Relaxed structures from a DFT study of interstitial B inside the layer in free-standing monolayer 2H-MoSe2

They can include metastable forms and reference structures, such as a clean host or a free molecule. Learned potentials proposed many of the starting structures, and made any amorphous part.

A slab (BMo36Se72, charge +1), relaxed in HSE06:
109
Lattice="19.6876 0 0 -9.8438 17.05 0 0 0 19" pbc="T T F"
Se 4.71 15.98 7.741
Se 3.363 1.922 7.846
Se 6.599 1.905 7.846
Se 9.848 1.89 7.846
Se 0.158 1.985 7.803
Se 8.234 4.749 7.848
Se 14.79 4.704 7.847
Se -1.59 4.758 7.829
Se 1.706 4.793 7.846
Se 4.971 4.764 7.846
Se 0.013 7.588 7.843
Se 3.309 7.603 7.846
Se 6.59 7.597 7.848
Se 9.86 7.587 7.847
Se 13.132 7.567 7.85
Se -4.936 10.411 7.849
Se -1.662 10.403 7.847
Se 1.617 10.401 7.844
Se 4.921 10.424 7.846
Se 11.479 10.43 7.85
Se -0.047 13.234 7.843
Se 3.208 13.202 7.845
Se -3.306 13.25 7.847
Se 9.828 13.298 7.847
Se -8.159 16.135 7.829
Se -4.907 16.108 7.843
Se -1.668 16.09 7.844
Se 1.554 16.068 7.845
Se 16.441 1.83 7.911
Se 13.12 1.86 7.858
Se 11.505 4.728 7.853
Se -3.277 7.555 7.856
Se 8.207 10.441 7.853
Se -6.58 13.275 7.856
Se 6.53 13.273 7.858
Se 8.165 16.163 7.911
Mo 3.322 0.02 9.5
Mo 6.564 0.005 9.5
Mo 0.137 0.126 9.5
B 17.731 0.766 9.499
Mo 11.491 2.824 9.5
Mo 14.768 2.816 9.5
Mo -1.462 2.898 9.5
Mo 1.741 2.899 9.5
Mo 4.979 2.869 9.5
Mo 8.23 2.852 9.5
Mo -3.251 5.646 9.5
Mo 0.039 5.708 9.5
Mo 3.334 5.719 9.5
Mo 6.6 5.704 9.5
Mo 9.869 5.692 9.5
Mo 13.153 5.669 9.5
Mo -1.637 8.512 9.5
Mo 1.647 8.523 9.5
Mo 4.945 8.542 9.5
Mo 8.224 8.542 9.5
Mo 11.493 8.529 9.5
Mo 14.765 8.513 9.5
Mo -0.027 11.346 9.5
Mo 3.252 11.331 9.5
Mo -3.3 11.355 9.5
Mo 6.551 11.38 9.5
Mo 9.845 11.397 9.5
Mo 13.115 11.371 9.5
Mo -4.931 14.218 9.5
Mo -1.671 14.195 9.5
Mo 1.579 14.172 9.5
Mo 4.824 14.168 9.5
Mo 8.182 14.222 9.5
Mo -8.219 14.253 9.5
Mo 6.18 16.828 9.5
Mo -0.045 17.042 9.5
Mo 3.198 16.984 9.5
Se 16.44 1.83 11.089
Se 13.12 1.86 11.142
Se 11.505 4.728 11.147
Se -3.277 7.555 11.144
Se 8.207 10.441 11.147
Se -6.58 13.275 11.144
Se 6.53 13.273 11.142
Se 8.165 16.163 11.089
Se 3.363 1.922 11.154
Se 6.599 1.905 11.154
Se 9.848 1.89 11.154
Se 0.158 1.985 11.197
Se 8.234 4.749 11.152
Se 14.79 4.704 11.153
Se -1.59 4.758 11.171
Se 1.706 4.793 11.154
Se 4.971 4.764 11.154
Se 0.013 7.588 11.157
Se 3.309 7.603 11.154
Se 6.59 7.597 11.152
Se 9.86 7.587 11.153
Se 13.132 7.567 11.15
Se -4.936 10.411 11.151
Se -1.662 10.403 11.153
Se 1.617 10.401 11.156
Se 4.921 10.424 11.154
Se 11.479 10.43 11.15
Se -0.047 13.234 11.157
Se 3.208 13.202 11.155
Se -3.306 13.25 11.153
Se 9.828 13.298 11.153
Se -8.159 16.135 11.171
Se -4.907 16.108 11.157
Se -1.668 16.09 11.156
Se 1.554 16.068 11.155
Se 4.71 15.98 11.259

A slab (BMo36Se72, net moment 1 μB), relaxed in HSE06:
109
Lattice="19.6876 0 0 -9.8438 17.05 0 0 0 19" pbc="T T F"
Se 6.562 1.893 7.848
Se 9.821 1.901 7.848
Se 16.31 1.952 7.847
Se 8.186 4.745 7.849
Se -1.668 4.804 7.801
Se -3.291 7.599 7.847
Se 6.555 7.584 7.849
Se 9.829 7.59 7.849
Se 13.11 7.596 7.848
Se -4.905 10.411 7.845
Se -1.628 10.416 7.846
Se 1.646 10.417 7.847
Se 11.486 10.423 7.848
Se -6.508 13.218 7.847
Se -3.249 13.243 7.844
Se 0.01 13.253 7.846
Se -8.029 16.005 7.751
Se -4.856 16.078 7.847
Se -1.625 16.094 7.844
Se 1.617 16.102 7.846
Se 4.848 16.094 7.8
Se -0.024 1.855 7.907
Se 3.285 1.871 7.859
Se 13.076 1.905 7.851
Se 1.624 4.724 7.852
Se 4.909 4.731 7.854
Se 11.46 4.752 7.851
Se 14.733 4.774 7.852
Se 0.001 7.581 7.854
Se 3.279 7.575 7.85
Se 4.924 10.426 7.85
Se 8.202 10.436 7.854
Se 3.279 13.26 7.854
Se 6.565 13.285 7.852
Se 9.867 13.273 7.859
Se 8.225 16.148 7.908
Mo 9.835 0.003 9.5
B 18.254 0.824 9.501
Mo 1.643 2.833 9.5
Mo 4.921 2.83 9.5
Mo 8.188 2.849 9.5
Mo 11.448 2.854 9.5
Mo 14.693 2.884 9.5
Mo -1.721 2.996 9.5
Mo -3.294 5.717 9.5
Mo -0.023 5.683 9.5
Mo 3.265 5.68 9.5
Mo 6.549 5.689 9.5
Mo 9.823 5.697 9.5
Mo 13.097 5.71 9.5
Mo -4.927 8.532 9.5
Mo -1.642 8.53 9.5
Mo 1.644 8.527 9.5
Mo 4.918 8.529 9.5
Mo 8.193 8.537 9.5
Mo 11.472 8.536 9.5
Mo -6.54 11.342 9.5
Mo -3.263 11.357 9.5
Mo 0.009 11.362 9.5
Mo 3.282 11.365 9.5
Mo 6.558 11.386 9.5
Mo 9.855 11.377 9.5
Mo -8.124 14.184 9.5
Mo -4.875 14.182 9.5
Mo -1.623 14.199 9.5
Mo 1.636 14.209 9.5
Mo 4.91 14.231 9.5
Mo 8.212 14.214 9.5
Mo -9.52 16.864 9.5
Mo -6.5 16.996 9.5
Mo -3.247 17.045 9.5
Mo 3.245 17.045 9.5
Mo 6.385 17.044 9.5
Se -0.024 1.854 11.093
Se 3.285 1.87 11.141
Se 13.076 1.905 11.149
Se 1.624 4.724 11.148
Se 4.909 4.731 11.146
Se 11.459 4.752 11.15
Se 14.733 4.774 11.149
Se 0.001 7.581 11.147
Se 3.279 7.575 11.15
Se 4.924 10.426 11.15
Se 8.202 10.436 11.146
Se 3.279 13.26 11.146
Se 6.565 13.285 11.148
Se 9.867 13.274 11.141
Se 8.225 16.148 11.092
Se 6.562 1.893 11.152
Se 9.821 1.901 11.152
Se 16.31 1.951 11.154
Se 8.186 4.745 11.151
Se -1.668 4.804 11.2
Se -3.29 7.599 11.154
Se 6.555 7.584 11.151
Se 9.829 7.591 11.151
Se 13.109 7.596 11.153
Se -4.905 10.411 11.156
Se -1.628 10.416 11.154
Se 1.646 10.417 11.153
Se 11.486 10.424 11.152
Se -6.508 13.218 11.153
Se -3.249 13.244 11.157
Se 0.01 13.253 11.154
Se -8.029 16.005 11.249
Se -4.856 16.079 11.153
Se -1.625 16.094 11.156
Se 1.617 16.101 11.154
Se 4.848 16.094 11.2

A slab (BMo36Se72, net moment 1 μB), relaxed in HSE06:
109
Lattice="19.6876 0 0 -9.8438 17.05 0 0 0 19" pbc="T T F"
Se 6.565 1.89 7.848
Se 9.825 1.898 7.848
Se 16.314 1.948 7.845
Se 8.19 4.742 7.85
Se -1.665 4.803 7.8
Se -3.288 7.597 7.847
Se 6.558 7.581 7.849
Se 9.832 7.587 7.85
Se 13.113 7.593 7.848
Se -4.902 10.409 7.845
Se -1.625 10.413 7.847
Se 1.649 10.415 7.848
Se 11.49 10.42 7.848
Se -6.505 13.215 7.848
Se -3.246 13.241 7.844
Se 0.013 13.25 7.847
Se -8.028 16.002 7.752
Se -4.854 16.076 7.847
Se -1.621 16.091 7.845
Se 1.621 16.099 7.847
Se 4.852 16.091 7.8
Se -0.023 1.853 7.906
Se 3.287 1.868 7.859
Se 13.08 1.902 7.851
Se 1.626 4.722 7.852
Se 4.912 4.728 7.854
Se 11.463 4.749 7.851
Se 14.737 4.772 7.851
Se 0.004 7.579 7.854
Se 3.282 7.572 7.85
Se 4.927 10.422 7.851
Se 8.205 10.433 7.854
Se 3.283 13.257 7.854
Se 6.568 13.281 7.852
Se 9.87 13.27 7.859
Se 8.228 16.144 7.906
Mo 9.839 0 9.5
B 18.257 0.825 9.498
Mo 1.645 2.831 9.499
Mo 4.923 2.826 9.5
Mo 8.191 2.846 9.5
Mo 11.452 2.851 9.5
Mo 14.697 2.881 9.5
Mo -1.718 2.996 9.499
Mo -3.291 5.714 9.5
Mo -0.021 5.681 9.5
Mo 3.267 5.677 9.5
Mo 6.552 5.686 9.5
Mo 9.826 5.694 9.5
Mo 13.101 5.707 9.5
Mo -4.924 8.53 9.501
Mo -1.639 8.528 9.501
Mo 1.647 8.524 9.5
Mo 4.921 8.525 9.5
Mo 8.196 8.533 9.5
Mo 11.475 8.533 9.501
Mo -6.537 11.339 9.501
Mo -3.26 11.355 9.501
Mo 0.012 11.36 9.501
Mo 3.285 11.362 9.501
Mo 6.561 11.382 9.5
Mo 9.858 11.373 9.5
Mo -8.121 14.181 9.5
Mo -4.872 14.18 9.5
Mo -1.62 14.197 9.501
Mo 1.639 14.206 9.501
Mo 4.914 14.228 9.5
Mo 8.215 14.21 9.5
Mo -9.519 16.862 9.5
Mo -6.498 16.993 9.5
Mo -3.245 17.042 9.5
Mo 3.25 17.043 9.5
Mo 6.39 17.04 9.499
Se -0.022 1.852 11.093
Se 3.287 1.868 11.14
Se 13.08 1.902 11.149
Se 1.626 4.721 11.148
Se 4.912 4.728 11.146
Se 11.463 4.749 11.15
Se 14.737 4.771 11.149
Se 0.004 7.578 11.147
Se 8.205 10.433 11.146
Se 3.283 13.257 11.147
Se 6.568 13.281 11.148
Se 9.87 13.27 11.141
Se 8.228 16.144 11.093
Se 6.564 1.89 11.152
Se 9.825 1.898 11.153
Se 16.314 1.948 11.153
Se 8.189 4.742 11.151
Se -1.665 4.802 11.2
Se -3.287 7.596 11.154
Se 3.282 7.571 11.15
Se 6.558 7.581 11.151
Se 9.832 7.587 11.151
Se 13.113 7.592 11.153
Se -4.902 10.409 11.156
Se -1.625 10.413 11.154
Se 1.649 10.414 11.153
Se 4.927 10.422 11.15
Se 11.489 10.42 11.153
Se -6.505 13.216 11.153
Se -3.246 13.241 11.157
Se 0.013 13.251 11.154
Se -8.029 16.002 11.248
Se -4.854 16.076 11.153
Se -1.622 16.091 11.156
Se 1.622 16.099 11.154
Se 4.853 16.091 11.2

A slab (BMo36Se72, charge -1), relaxed in HSE06:
109
Lattice="19.6876 0 0 -9.8438 17.05 0 0 0 19" pbc="T T F"
Se 6.565 1.892 7.849
Se 9.838 1.892 7.849
Se -1.642 4.852 7.772
Se -3.289 7.609 7.85
Se 0.004 7.609 7.85
Se 3.281 7.581 7.849
Se 13.122 7.581 7.849
Se -4.918 10.421 7.846
Se -1.642 10.429 7.845
Se 1.633 10.421 7.845
Se 4.917 10.415 7.849
Se 11.486 10.415 7.85
Se -6.539 13.238 7.85
Se 3.254 13.238 7.85
Se -3.273 13.254 7.845
Se -0.011 13.254 7.845
Se -8.102 16.043 7.772
Se 4.816 16.041 7.772
Se -1.643 16.095 7.845
Se 1.607 16.09 7.85
Se 0.002 1.895 7.9
Se 3.287 1.881 7.857
Se 13.116 1.881 7.857
Se 16.4 1.894 7.9
Se 1.632 4.747 7.857
Se 4.917 4.733 7.855
Se 8.202 4.736 7.851
Se 11.486 4.733 7.855
Se 14.771 4.747 7.857
Se 6.562 7.576 7.851
Se 9.842 7.576 7.851
Se 8.202 10.422 7.855
Se 6.547 13.259 7.857
Se 9.857 13.26 7.857
Se -4.893 16.09 7.85
Se 8.2 16.097 7.9
B 18.044 0.944 9.5
Mo 4.928 2.833 9.5
Mo 8.202 2.841 9.5
Mo 11.476 2.833 9.5
Mo 1.661 2.853 9.5
Mo 14.743 2.852 9.5
Mo -1.643 3.088 9.5
Mo -3.265 5.724 9.5
Mo -0.019 5.724 9.5
Mo 3.277 5.692 9.5
Mo 6.562 5.682 9.5
Mo 9.842 5.682 9.5
Mo 13.126 5.692 9.5
Mo -4.929 8.539 9.5
Mo -1.643 8.549 9.5
Mo 1.644 8.539 9.5
Mo 4.921 8.523 9.5
Mo 8.202 8.523 9.5
Mo 11.482 8.523 9.5
Mo -6.553 11.353 9.5
Mo -3.279 11.368 9.5
Mo -0.006 11.367 9.5
Mo 3.268 11.352 9.5
Mo 6.551 11.363 9.5
Mo 9.852 11.363 9.5
Mo -8.158 14.201 9.5
Mo -4.901 14.193 9.5
Mo -1.642 14.202 9.5
Mo 1.616 14.194 9.5
Mo 4.874 14.2 9.5
Mo 8.201 14.183 9.5
Mo -9.631 16.923 9.5
Mo 6.343 16.923 9.5
Mo -6.536 17.012 9.5
Mo -3.267 17.045 9.5
Mo -0.019 17.045 9.5
Mo 3.251 17.012 9.5
Se 0.002 1.895 11.1
Se 3.287 1.881 11.143
Se 13.116 1.881 11.143
Se 16.4 1.894 11.1
Se 1.632 4.747 11.143
Se 4.917 4.733 11.145
Se 8.202 4.736 11.149
Se 11.487 4.733 11.145
Se 14.771 4.747 11.143
Se -3.289 7.609 11.15
Se 0.004 7.609 11.15
Se 6.562 7.576 11.149
Se 9.842 7.576 11.149
Se 8.202 10.422 11.145
Se 3.254 13.238 11.15
Se 6.546 13.259 11.143
Se 9.857 13.26 11.143
Se -4.893 16.09 11.15
Se 1.607 16.09 11.15
Se 8.2 16.097 11.1
Se 6.565 1.892 11.151
Se 9.838 1.891 11.15
Se -1.642 4.852 11.228
Se 3.281 7.581 11.151
Se 13.123 7.581 11.151
Se -4.918 10.421 11.154
Se -1.642 10.429 11.155
Se 1.633 10.421 11.154
Se 4.917 10.415 11.15
Se 11.486 10.415 11.151
Se -6.538 13.238 11.15
Se -3.273 13.254 11.155
Se -0.011 13.254 11.155
Se -8.102 16.043 11.228
Se 4.816 16.041 11.228
Se -1.643 16.095 11.154

A slab (BMo36Se72, charge +1), relaxed in rev-vdW-DF2:
109
Lattice="19.8217 0 0 -9.9108 17.1661 0 0 0 19" pbc="T T F"
Se -8.067 16.102 7.713
Se 3.307 1.874 7.835
Se 6.602 1.905 7.816
Se 9.878 1.918 7.816
Se 13.142 1.933 7.822
Se 16.378 1.989 7.793
Se 1.629 4.732 7.829
Se -1.695 4.78 7.813
Se 4.935 4.759 7.828
Se 8.23 4.781 7.818
Se 11.518 4.795 7.816
Se 14.808 4.818 7.822
Se -3.313 7.634 7.817
Se -0.001 7.604 7.832
Se 3.3 7.616 7.825
Se 6.593 7.638 7.821
Se 9.885 7.648 7.818
Se 13.189 7.653 7.816
Se -4.931 10.472 7.812
Se -1.628 10.472 7.818
Se 1.669 10.48 7.823
Se 4.965 10.5 7.825
Se 8.257 10.512 7.828
Se 11.563 10.496 7.816
Se -6.539 13.297 7.816
Se -3.257 13.325 7.811
Se 0.028 13.34 7.818
Se 3.326 13.365 7.832
Se 6.628 13.389 7.829
Se 9.942 13.365 7.835
Se -4.875 16.18 7.816
Se -1.624 16.2 7.812
Se 1.644 16.218 7.816
Se 4.924 16.245 7.813
Se -0.034 1.845 7.906
Se 8.295 16.273 7.905
Mo 9.91 0.006 9.492
Mo 13.178 0.021 9.5
Mo 16.383 0.122 9.519
Mo 1.655 2.833 9.506
Mo 4.952 2.843 9.498
Mo 8.236 2.871 9.492
Mo 11.508 2.889 9.493
Mo 14.768 2.918 9.503
Mo 17.997 2.919 9.519
Mo -0.028 5.685 9.503
Mo 3.28 5.707 9.5
Mo 6.585 5.729 9.496
Mo 9.876 5.742 9.493
Mo 16.481 5.743 9.5
Mo 13.164 5.756 9.494
Mo -1.654 8.569 9.495
Mo 1.655 8.57 9.497
Mo 4.949 8.587 9.497
Mo 8.242 8.599 9.496
Mo 11.542 8.598 9.492
Mo 14.861 8.581 9.492
Mo -6.578 11.41 9.491
Mo -3.277 11.424 9.491
Mo 0.02 11.433 9.493
Mo 3.317 11.448 9.497
Mo 6.609 11.473 9.5
Mo 9.925 11.456 9.498
Mo -8.163 14.271 9.497
Mo -4.895 14.27 9.491
Mo -1.621 14.292 9.491
Mo 1.663 14.314 9.495
Mo 4.974 14.348 9.503
Mo 8.284 14.317 9.505
Mo -9.527 16.945 9.512
Mo -6.529 17.1 9.498
Mo -3.26 17.158 9.491
B 18.483 0.776 9.656
Se -0.023 1.853 11.139
Se 8.295 16.259 11.139
Se 3.317 1.869 11.166
Se 6.607 1.901 11.17
Se 9.877 1.917 11.168
Se 13.131 1.935 11.175
Se 16.351 2.004 11.236
Se 1.632 4.739 11.178
Se -1.7 4.798 11.201
Se 4.94 4.759 11.168
Se 8.233 4.779 11.168
Se 11.516 4.795 11.17
Se 14.801 4.827 11.175
Se -3.317 7.641 11.174
Se -0.002 7.611 11.165
Se 3.3 7.619 11.171
Se 6.595 7.637 11.171
Se 9.888 7.647 11.168
Se 13.189 7.654 11.168
Se -4.931 10.473 11.17
Se -1.63 10.475 11.168
Se 1.666 10.482 11.169
Se 4.963 10.499 11.171
Se 8.26 10.508 11.167
Se 11.568 10.493 11.17
Se -6.533 13.293 11.169
Se -3.257 13.324 11.17
Se 0.024 13.341 11.168
Se 3.319 13.363 11.165
Se 6.623 13.383 11.177
Se 9.951 13.36 11.166
Se -4.868 16.177 11.169
Se -1.625 16.2 11.169
Se 1.635 16.218 11.174
Se 4.906 16.24 11.2
Se -8.044 16.088 11.286

A slab (BMo36Se72, net moment 1 μB), relaxed in rev-vdW-DF2:
109
Lattice="19.8217 0 0 -9.9108 17.1661 0 0 0 19" pbc="T T F"
Se 4.789 16.117 7.724
Se 3.351 1.917 7.828
Se 6.628 1.912 7.825
Se 9.912 1.903 7.825
Se 13.21 1.88 7.836
Se 0.096 1.962 7.821
Se -1.624 4.83 7.775
Se 1.684 4.804 7.828
Se 4.98 4.782 7.828
Se 8.275 4.775 7.826
Se 11.576 4.761 7.831
Se 14.884 4.752 7.83
Se -3.305 7.628 7.832
Se 0.009 7.647 7.824
Se 3.318 7.645 7.825
Se 6.621 7.64 7.826
Se 9.919 7.634 7.826
Se 13.217 7.624 7.827
Se -4.962 10.486 7.825
Se -1.665 10.485 7.824
Se 1.635 10.481 7.822
Se 4.953 10.493 7.825
Se 8.259 10.506 7.831
Se 11.559 10.495 7.827
Se -3.315 13.342 7.824
Se -0.032 13.333 7.821
Se 3.25 13.309 7.825
Se -6.609 13.351 7.832
Se 6.581 13.362 7.836
Se 9.906 13.374 7.83
Se -8.191 16.205 7.775
Se -4.935 16.211 7.824
Se -1.668 16.202 7.822
Se 1.589 16.187 7.825
Se 16.54 1.87 7.88
Se 8.238 16.25 7.881
Mo 6.615 0.002 9.5
B 17.967 0.832 9.501
Mo 11.564 2.847 9.5
Mo 14.863 2.847 9.5
Mo 1.723 2.901 9.5
Mo 4.99 2.872 9.5
Mo 8.273 2.866 9.5
Mo -1.575 3.015 9.5
Mo -3.276 5.715 9.5
Mo 3.331 5.746 9.5
Mo 6.628 5.734 9.5
Mo 9.924 5.726 9.499
Mo 13.231 5.716 9.499
Mo 0.011 5.75 9.5
Mo -1.651 8.585 9.5
Mo 1.657 8.589 9.5
Mo 4.967 8.593 9.5
Mo 8.269 8.593 9.499
Mo 11.567 8.585 9.499
Mo 14.863 8.582 9.5
Mo -3.313 11.438 9.5
Mo -0.018 11.433 9.5
Mo 3.281 11.419 9.5
Mo 13.212 11.441 9.5
Mo 6.595 11.452 9.5
Mo 9.914 11.461 9.499
Mo -8.251 14.333 9.5
Mo -4.952 14.305 9.5
Mo -1.67 14.295 9.5
Mo 1.606 14.279 9.5
Mo 4.877 14.286 9.5
Mo 8.246 14.309 9.5
Mo 6.281 16.978 9.5
Mo 3.247 17.108 9.5
Mo -9.737 17.156 9.5
Mo -6.576 17.162 9.5
Mo -0.033 17.159 9.5
Se 16.539 1.87 11.12
Se 8.238 16.25 11.12
Se 3.351 1.917 11.172
Se 6.629 1.912 11.174
Se 9.912 1.904 11.174
Se 13.21 1.88 11.164
Se 0.096 1.962 11.18
Se -1.624 4.83 11.224
Se 1.684 4.804 11.172
Se 4.98 4.782 11.172
Se 8.275 4.775 11.173
Se 11.576 4.761 11.168
Se 14.883 4.752 11.17
Se -3.305 7.628 11.168
Se 0.009 7.647 11.175
Se 3.318 7.645 11.175
Se 6.621 7.64 11.173
Se 9.919 7.634 11.172
Se 13.217 7.624 11.172
Se -4.962 10.486 11.174
Se -1.665 10.485 11.176
Se 1.635 10.481 11.178
Se 4.953 10.493 11.174
Se 8.259 10.506 11.168
Se 11.559 10.495 11.172
Se -3.315 13.342 11.176
Se -0.032 13.333 11.178
Se 3.25 13.309 11.175
Se -6.609 13.351 11.168
Se 6.582 13.362 11.164
Se 9.906 13.374 11.17
Se -8.19 16.205 11.225
Se -4.935 16.211 11.176
Se -1.668 16.202 11.178
Se 1.588 16.187 11.175
Se 4.789 16.117 11.276

A slab (BMo36Se72, charge -1), relaxed in rev-vdW-DF2:
109
Lattice="19.8217 0 0 -9.9108 17.1661 0 0 0 19" pbc="T T F"
Se -1.652 4.878 7.745
Se -8.161 16.155 7.743
Se 4.859 16.156 7.745
Se 3.31 1.893 7.834
Se 6.611 1.904 7.827
Se 9.907 1.904 7.827
Se 13.208 1.894 7.835
Se 1.644 4.779 7.835
Se 4.951 4.765 7.833
Se 8.259 4.768 7.829
Se 11.567 4.765 7.833
Se 14.874 4.779 7.835
Se 3.304 7.632 7.827
Se 6.607 7.628 7.829
Se 9.911 7.628 7.829
Se 13.215 7.633 7.827
Se -3.308 7.657 7.829
Se 0.005 7.657 7.829
Se -4.949 10.492 7.823
Se -1.651 10.499 7.823
Se 1.646 10.493 7.823
Se 4.952 10.488 7.827
Se 8.259 10.495 7.833
Se 11.566 10.488 7.827
Se -6.584 13.331 7.828
Se -3.294 13.345 7.823
Se -0.008 13.345 7.823
Se 3.281 13.332 7.829
Se 6.593 13.352 7.835
Se 9.925 13.352 7.834
Se -4.927 16.201 7.828
Se -1.651 16.204 7.823
Se 1.624 16.201 7.829
Se 0.006 1.909 7.873
Se 16.511 1.91 7.873
Se 8.259 16.206 7.873
B 18.172 0.951 9.501
Mo 1.671 2.871 9.5
Mo 4.962 2.852 9.5
Mo 8.259 2.86 9.5
Mo 11.556 2.852 9.5
Mo 14.847 2.871 9.501
Mo -1.652 3.11 9.5
Mo 3.3 5.73 9.5
Mo 6.607 5.721 9.5
Mo 9.911 5.721 9.5
Mo 13.218 5.731 9.5
Mo -3.281 5.757 9.501
Mo -0.023 5.757 9.5
Mo -4.96 8.597 9.5
Mo -1.652 8.605 9.5
Mo 1.656 8.597 9.5
Mo 4.955 8.582 9.5
Mo 8.259 8.582 9.5
Mo 11.563 8.582 9.5
Mo -6.596 11.431 9.5
Mo -3.299 11.445 9.5
Mo -0.004 11.445 9.5
Mo 3.293 11.431 9.5
Mo 6.597 11.442 9.5
Mo 9.921 11.442 9.5
Mo -8.215 14.305 9.5
Mo -4.934 14.292 9.5
Mo -1.651 14.299 9.5
Mo 1.632 14.292 9.5
Mo 4.913 14.306 9.5
Mo 8.259 14.283 9.5
Mo -9.691 17.038 9.5
Mo 6.389 17.039 9.501
Mo -6.586 17.127 9.5
Mo 3.283 17.128 9.5
Mo -3.287 17.161 9.5
Mo -0.016 17.161 9.5
Se 0.006 1.909 11.128
Se 16.511 1.91 11.129
Se 8.26 16.206 11.128
Se 3.31 1.893 11.166
Se 6.611 1.904 11.173
Se 9.907 1.904 11.173
Se 13.208 1.894 11.166
Se 1.644 4.779 11.166
Se 4.951 4.765 11.167
Se 8.259 4.767 11.171
Se 11.567 4.765 11.168
Se 14.874 4.779 11.166
Se 3.304 7.632 11.173
Se 6.607 7.628 11.171
Se 9.911 7.629 11.171
Se 13.215 7.633 11.173
Se -3.308 7.657 11.172
Se 0.005 7.657 11.172
Se -4.949 10.493 11.177
Se -1.652 10.499 11.177
Se 1.646 10.493 11.177
Se 4.952 10.488 11.173
Se 8.259 10.495 11.167
Se 11.567 10.488 11.173
Se -6.584 13.331 11.172
Se -3.294 13.345 11.177
Se -0.008 13.345 11.177
Se 3.281 13.331 11.172
Se 6.593 13.352 11.166
Se 9.925 13.352 11.165
Se -4.927 16.201 11.171
Se -1.652 16.204 11.177
Se 1.624 16.201 11.172
Se -1.652 4.878 11.256
Se -8.161 16.155 11.256
Se 4.859 16.156 11.257
